Relaxed point defects in TaSr5SbN4 (P4/nmm)

Each is one defect in a periodic cell, named by the atoms that it adds and removes. Nearby atoms may have rearranged, and its site needn't be the most stable one. Unless it was free, the lattice is the bulk crystal's, which may come from another functional.

One N vacancy (N23Sb6Sr30Ta6, net moment 0.5 μB), relaxed in r2SCAN+rVV10:
65
Lattice="0 8.7307 6.6516 8.7307 0 6.6516 17.4614 17.4614 6.6516" pbc="T T T"
Sr 3.562 3.633 3.473
Sr 6.577 5.781 3.936
Sr 4.417 8.446 5.132
N 7.082 8.19 5.284
N 10.21 8.636 5.408
N 4.611 5.597 5.472
Sr 6.88 2.034 5.986
Sr 10.616 11.114 6.119
Ta 13.223 13.091 6.416
Ta 8.626 8.527 6.477
Sr 6.304 6.55 7.229
N 8.405 10.306 7.297
Sr 14.861 15.669 7.341
N 11.56 12.988 7.388
N 17.431 15.689 7.543
N 11.439 4.274 7.67
N 8.823 7.025 7.784
N 14.586 13.14 7.839
Sr 8.416 13.196 7.778
Sr 8.799 4.281 7.933
Sr 6.131 10.535 8.283
N 5.759 13.193 8.409
Sb 3.905 8.192 8.598
Sb 12.659 9.328 8.736
Sb 12.644 17.339 8.76
Sr 10.614 6.679 9.546
Sr 9.492 9.729 9.622
Sr 12.483 12.672 9.604
Sr 18.228 16.944 9.694
Sr 9.293 17.263 9.654
Sr 14.932 19.769 9.903
Sr 14.978 15.26 10.788
Sb 9.165 12.595 11.027
Sb 17.637 13.386 11.093
Sb 17.763 21.476 11.14
Sr 15.572 10.814 11.418
N 10.399 8.275 11.621
Sr 21.606 17.393 11.73
N 13.262 20.302 11.803
Sr 12.808 17.709 11.868
N 22.005 14.779 12.097
N 18.857 17.266 12.096
N 15.436 17.285 12.191
N 21.919 19.917 12.163
N 13.301 14.552 12.373
Sr 10.825 14.927 12.531
Ta 8.746 8.099 12.65
N 13.516 11.21 12.751
Ta 17.2 17.223 13.119
Sr 11.046 10.611 13.231
Sr 19.721 23.59 13.153
Ta 22.032 21.465 13.329
Sr 19.632 15.255 13.403
Sr 19.508 19.436 13.38
Ta 13.237 12.99 13.553
Sr 15.066 19.451 13.701
Sr 14.618 15.783 14.218
N 17.293 18.734 14.33
N 20.399 21.584 14.315
N 17.181 15.72 14.399
N 23.644 21.477 14.501
Sr 17.184 21.849 14.579
Sr 20.771 22.149 16.649
Sr 24.071 23.769 17.269
N 24.465 25.847 18.539
